Relaxed structures from a DFT study of the reaction GeH4(g) → GeH3* + H* (dissociative adsorption) at the two atoms of one dimer (bare Si and bare Si) on clean Si(001)-2×1, with one P atom just under the site

They can include metastable forms and reference structures, such as a clean host or a free molecule. Learned potentials proposed many of the starting structures, and made any amorphous part.

A slab (GeH36PSi111, net moment 1 μB), relaxed in r2SCAN+rVV10 with the first 64 atoms held:
149
Lattice="15.3748 0 0 0 15.3748 0 0 0 25" pbc="T T F"
H 1.922 0.789 6
H 5.766 0.789 6
H 9.609 0.789 6
H 13.453 0.789 6
H 1.922 3.055 6
H 5.766 3.055 6
H 9.609 3.055 6
H 13.453 3.055 6
H 1.922 4.633 6
H 5.766 4.633 6
H 9.609 4.633 6
H 13.453 4.633 6
H 1.922 6.899 6
H 5.766 6.899 6
H 9.609 6.899 6
H 13.453 6.899 6
H 1.922 8.476 6
H 5.766 8.476 6
H 9.609 8.476 6
H 13.453 8.476 6
H 1.922 10.742 6
H 5.766 10.742 6
H 9.609 10.742 6
H 13.453 10.742 6
H 1.922 12.32 6
H 5.766 12.32 6
H 9.609 12.32 6
H 13.453 12.32 6
H 1.922 14.586 6
H 5.766 14.586 6
H 9.609 14.586 6
H 13.453 14.586 6
Si 1.922 1.922 6.968
Si 5.766 1.922 6.968
Si 9.609 1.922 6.968
Si 13.453 1.922 6.968
Si 1.922 5.766 6.968
Si 5.766 5.766 6.968
Si 9.609 5.766 6.968
Si 13.453 5.766 6.968
Si 1.922 9.609 6.968
Si 5.766 9.609 6.968
Si 9.609 9.609 6.968
Si 13.453 9.609 6.968
Si 1.922 13.453 6.968
Si 5.766 13.453 6.968
Si 9.609 13.453 6.968
Si 13.453 13.453 6.968
Si 0 1.922 8.327
Si 3.844 1.922 8.327
Si 7.687 1.922 8.327
Si 11.531 1.922 8.327
Si 0 5.766 8.327
Si 3.844 5.766 8.327
Si 7.687 5.766 8.327
Si 11.531 5.766 8.327
Si 0 9.609 8.327
Si 3.844 9.609 8.327
Si 7.687 9.609 8.327
Si 11.531 9.609 8.327
Si 0 13.453 8.327
Si 3.844 13.453 8.327
Si 7.687 13.453 8.327
Si 11.531 13.453 8.327
Si 3.906 -0.001 9.681
Si 7.676 -0.001 9.687
Si 11.584 0 9.692
Si 15.353 0 9.688
Si 3.866 3.847 9.687
Si 7.641 3.842 9.679
Si 11.558 3.843 9.684
Si 15.319 3.845 9.684
Si 3.899 7.687 9.675
Si 7.669 7.69 9.669
Si 11.59 7.685 9.684
Si 15.356 7.687 9.684
Si 3.856 11.532 9.685
Si 7.629 11.531 9.685
Si 11.542 11.53 9.689
Si 15.305 11.53 9.683
Si 1.95 0.001 10.939
Si 1.9 3.847 10.947
Si 9.593 3.812 10.944
Si 1.952 7.691 10.941
Si 9.623 7.696 10.934
Si 1.885 11.536 10.941
Si 9.578 11.528 10.956
Si 9.632 15.365 10.966
Si 13.476 -0.001 11.149
Si 5.757 3.829 11.133
Si 13.433 3.838 11.142
Si 5.795 7.71 11.117
Si 13.48 7.687 11.14
Si 5.736 11.543 11.136
Si 13.418 11.528 11.146
Si 5.795 15.372 11.135
Si 9.668 5.753 12.213
Si 1.928 1.922 12.268
Si 9.619 1.91 12.295
Si 1.957 5.772 12.271
Si 1.914 9.612 12.264
Si 9.599 9.602 12.272
Si 9.597 13.442 12.287
Si 1.918 13.457 12.27
Si 5.772 1.913 12.546
Si 5.79 5.782 12.5
Si 13.459 5.764 12.538
Si 5.75 9.618 12.534
Si 13.452 1.923 12.559
Si 13.435 9.602 12.554
Si 13.443 13.449 12.554
Si 5.769 13.458 12.554
P 7.862 5.725 13.633
Si 3.747 1.812 13.795
Si 11.424 1.828 13.81
Si 0.113 2.031 13.8
Si 7.789 2.052 13.795
Si 0.123 5.658 13.797
Si 3.783 5.882 13.821
Si 11.422 5.858 13.785
Si 3.73 9.514 13.793
Si 11.4 9.479 13.805
Si 0.096 9.715 13.801
Si 7.776 9.71 13.772
Si 0.1 13.348 13.803
Si 7.789 13.359 13.817
Si 11.417 13.542 13.809
Si 3.738 13.569 13.8
Si 0.992 0 14.535
Si 8.666 0.026 14.543
Si 2.888 3.846 14.534
Si 0.991 7.69 14.531
Si 2.855 11.543 14.533
Si 10.531 11.513 14.521
Si 10.6 3.852 14.602
Si 8.622 7.68 14.579
Si 8.295 3.961 15.179
Si 8.311 11.51 15.247
Si 10.887 15.372 15.236
Si 3.217 0.005 15.262
Si 0.663 3.846 15.253
Si 10.894 7.649 15.276
Si 3.218 7.705 15.26
Si 0.632 11.531 15.255
H 7.812 7.349 16.148
H 5.779 5.995 16.624
Ge 6.762 6.935 17.288
H 6.157 8.272 17.672
H 7.599 6.304 18.382

A slab (GeH36PSi111, net moment 1 μB), relaxed in r2SCAN+rVV10 with the first 64 atoms held:
149
Lattice="15.3748 0 0 0 15.3748 0 0 0 25" pbc="T T F"
H 1.922 0.789 6
H 5.766 0.789 6
H 9.609 0.789 6
H 13.453 0.789 6
H 1.922 3.055 6
H 5.766 3.055 6
H 9.609 3.055 6
H 13.453 3.055 6
H 1.922 4.633 6
H 5.766 4.633 6
H 9.609 4.633 6
H 13.453 4.633 6
H 1.922 6.899 6
H 5.766 6.899 6
H 9.609 6.899 6
H 13.453 6.899 6
H 1.922 8.476 6
H 5.766 8.476 6
H 9.609 8.476 6
H 13.453 8.476 6
H 1.922 10.742 6
H 5.766 10.742 6
H 9.609 10.742 6
H 13.453 10.742 6
H 1.922 12.32 6
H 5.766 12.32 6
H 9.609 12.32 6
H 13.453 12.32 6
H 1.922 14.586 6
H 5.766 14.586 6
H 9.609 14.586 6
H 13.453 14.586 6
Si 1.922 1.922 6.968
Si 5.766 1.922 6.968
Si 9.609 1.922 6.968
Si 13.453 1.922 6.968
Si 1.922 5.766 6.968
Si 5.766 5.766 6.968
Si 9.609 5.766 6.968
Si 13.453 5.766 6.968
Si 1.922 9.609 6.968
Si 5.766 9.609 6.968
Si 9.609 9.609 6.968
Si 13.453 9.609 6.968
Si 1.922 13.453 6.968
Si 5.766 13.453 6.968
Si 9.609 13.453 6.968
Si 13.453 13.453 6.968
Si 0 1.922 8.327
Si 3.844 1.922 8.327
Si 7.687 1.922 8.327
Si 11.531 1.922 8.327
Si 0 5.766 8.327
Si 3.844 5.766 8.327
Si 7.687 5.766 8.327
Si 11.531 5.766 8.327
Si 0 9.609 8.327
Si 3.844 9.609 8.327
Si 7.687 9.609 8.327
Si 11.531 9.609 8.327
Si 0 13.453 8.327
Si 3.844 13.453 8.327
Si 7.687 13.453 8.327
Si 11.531 13.453 8.327
Si 3.905 0 9.68
Si 7.674 0 9.685
Si 11.583 -0.001 9.691
Si 15.352 -0.001 9.688
Si 3.868 3.848 9.688
Si 7.641 3.842 9.68
Si 11.557 3.844 9.684
Si 15.319 3.844 9.682
Si 3.901 7.686 9.676
Si 7.674 7.689 9.675
Si 11.583 7.686 9.691
Si 15.354 7.687 9.686
Si 3.852 11.533 9.682
Si 7.623 11.532 9.679
Si 11.542 11.529 9.685
Si 15.305 11.531 9.681
Si 1.951 0.001 10.939
Si 1.901 3.846 10.944
Si 9.591 3.805 10.948
Si 1.952 7.689 10.941
Si 1.884 11.535 10.94
Si 9.573 11.529 10.94
Si 9.621 7.691 10.959
Si 9.63 15.361 10.962
Si 5.794 0.004 11.131
Si 5.76 3.832 11.138
Si 13.434 3.837 11.14
Si 5.798 7.707 11.119
Si 13.476 7.688 11.145
Si 5.731 11.548 11.129
Si 13.42 11.528 11.143
Si 13.475 15.372 11.149
Si 9.658 5.738 12.237
Si 1.93 1.922 12.268
Si 9.625 1.9 12.293
Si 1.959 5.77 12.271
Si 1.914 9.612 12.264
Si 9.586 9.614 12.272
Si 9.595 13.437 12.271
Si 1.919 13.455 12.27
Si 5.777 1.914 12.548
Si 5.795 5.783 12.511
Si 13.466 5.76 12.54
Si 5.748 9.623 12.522
Si 5.774 13.464 12.543
Si 13.452 1.922 12.557
Si 13.437 9.609 12.557
Si 13.44 13.445 12.554
P 7.852 5.731 13.674
Si 3.749 1.816 13.795
Si 11.427 1.823 13.811
Si 0.113 2.033 13.799
Si 7.798 2.054 13.796
Si 0.128 5.656 13.799
Si 11.431 5.826 13.79
Si 3.783 5.879 13.824
Si 3.736 9.505 13.787
Si 11.387 9.526 13.787
Si 0.1 9.71 13.803
Si 7.748 9.768 13.788
Si 0.099 13.35 13.802
Si 7.792 13.356 13.805
Si 11.398 13.531 13.788
Si 3.747 13.575 13.793
Si 8.678 7.738 14.396
Si 0.992 0.002 14.532
Si 8.677 0.023 14.518
Si 2.881 3.846 14.537
Si 1.003 7.686 14.533
Si 2.88 11.543 14.519
Si 10.607 3.835 14.643
Si 10.562 11.531 14.681
Si 8.298 3.94 15.218
Si 10.856 7.666 15.193
Si 0.659 11.531 15.239
Si 10.896 15.358 15.223
Si 3.218 0.006 15.258
Si 0.655 3.845 15.26
Si 3.23 7.703 15.266
Si 8.248 11.544 15.307
H 11.111 11.523 16.384
H 13.579 11.272 16.624
Ge 12.309 11.47 17.435
H 12.238 12.813 18.134
H 11.952 10.299 18.329

A slab (GeH36PSi111, net moment 1 μB), relaxed in r2SCAN+rVV10 with the first 64 atoms held:
149
Lattice="15.3748 0 0 0 15.3748 0 0 0 25" pbc="T T F"
H 1.922 0.789 6
H 5.766 0.789 6
H 9.609 0.789 6
H 13.453 0.789 6
H 1.922 3.055 6
H 5.766 3.055 6
H 9.609 3.055 6
H 13.453 3.055 6
H 1.922 4.633 6
H 5.766 4.633 6
H 9.609 4.633 6
H 13.453 4.633 6
H 1.922 6.899 6
H 5.766 6.899 6
H 9.609 6.899 6
H 13.453 6.899 6
H 1.922 8.476 6
H 5.766 8.476 6
H 9.609 8.476 6
H 13.453 8.476 6
H 1.922 10.742 6
H 5.766 10.742 6
H 9.609 10.742 6
H 13.453 10.742 6
H 1.922 12.32 6
H 5.766 12.32 6
H 9.609 12.32 6
H 13.453 12.32 6
H 1.922 14.586 6
H 5.766 14.586 6
H 9.609 14.586 6
H 13.453 14.586 6
Si 1.922 1.922 6.968
Si 5.766 1.922 6.968
Si 9.609 1.922 6.968
Si 13.453 1.922 6.968
Si 1.922 5.766 6.968
Si 5.766 5.766 6.968
Si 9.609 5.766 6.968
Si 13.453 5.766 6.968
Si 1.922 9.609 6.968
Si 5.766 9.609 6.968
Si 9.609 9.609 6.968
Si 13.453 9.609 6.968
Si 1.922 13.453 6.968
Si 5.766 13.453 6.968
Si 9.609 13.453 6.968
Si 13.453 13.453 6.968
Si 0 1.922 8.327
Si 3.844 1.922 8.327
Si 7.687 1.922 8.327
Si 11.531 1.922 8.327
Si 0 5.766 8.327
Si 3.844 5.766 8.327
Si 7.687 5.766 8.327
Si 11.531 5.766 8.327
Si 0 9.609 8.327
Si 3.844 9.609 8.327
Si 7.687 9.609 8.327
Si 11.531 9.609 8.327
Si 0 13.453 8.327
Si 3.844 13.453 8.327
Si 7.687 13.453 8.327
Si 11.531 13.453 8.327
Si 3.907 -0.001 9.68
Si 7.675 0 9.687
Si 11.585 0 9.689
Si 15.356 0 9.686
Si 3.865 3.848 9.687
Si 7.636 3.841 9.677
Si 11.554 3.843 9.681
Si 15.319 3.844 9.681
Si 3.902 7.686 9.677
Si 7.672 7.69 9.675
Si 11.585 7.685 9.687
Si 15.358 7.687 9.684
Si 3.855 11.533 9.685
Si 7.628 11.532 9.686
Si 11.54 11.53 9.688
Si 15.305 11.53 9.683
Si 1.953 0 10.938
Si 1.899 3.847 10.945
Si 9.587 3.806 10.94
Si 1.954 7.691 10.942
Si 1.885 11.534 10.942
Si 9.623 7.696 10.953
Si 9.578 11.533 10.957
Si 9.634 15.364 10.961
Si 5.794 -0.001 11.135
Si 5.755 3.831 11.137
Si 13.432 3.835 11.134
Si 5.797 7.709 11.123
Si 13.479 7.689 11.137
Si 5.732 11.545 11.135
Si 13.417 11.529 11.144
Si 13.478 15.372 11.144
Si 9.649 5.74 12.221
Si 1.926 1.921 12.266
Si 9.618 1.906 12.289
Si 1.956 5.771 12.271
Si 1.914 9.611 12.269
Si 9.597 9.611 12.284
Si 9.604 13.446 12.286
Si 1.919 13.456 12.27
Si 5.769 1.913 12.546
Si 5.788 5.781 12.511
Si 13.463 5.759 12.527
Si 5.743 9.622 12.534
Si 13.453 1.922 12.551
Si 13.437 9.605 12.552
Si 13.446 13.449 12.552
Si 5.768 13.461 12.554
P 7.849 5.728 13.659
Si 3.743 1.809 13.798
Si 11.431 1.809 13.811
Si 0.111 2.027 13.798
Si 7.789 2.055 13.789
Si 0.118 5.654 13.792
Si 11.428 5.844 13.775
Si 3.778 5.876 13.828
Si 3.729 9.506 13.803
Si 11.407 9.5 13.807
Si 0.094 9.716 13.801
Si 7.754 9.75 13.785
Si 0.101 13.345 13.803
Si 7.792 13.374 13.81
Si 11.422 13.55 13.808
Si 3.737 13.565 13.801
Si 8.68 7.723 14.402
Si 8.679 0.035 14.524
Si 2.874 3.841 14.534
Si 10.565 3.836 14.526
Si 0.981 7.686 14.525
Si 2.852 11.537 14.537
Si 10.537 11.529 14.521
Si 0.99 15.371 14.536
Si 8.292 3.947 15.196
Si 10.858 7.646 15.234
Si 3.214 0.001 15.264
Si 0.647 3.843 15.252
Si 3.203 7.695 15.263
Si 0.627 11.529 15.258
Si 8.317 11.541 15.258
Si 10.895 15.37 15.255
H 6.493 6.995 16.242
H 5.845 9.372 16.541
Ge 6.437 8.155 17.239
H 7.856 8.476 17.69
H 5.576 7.746 18.422
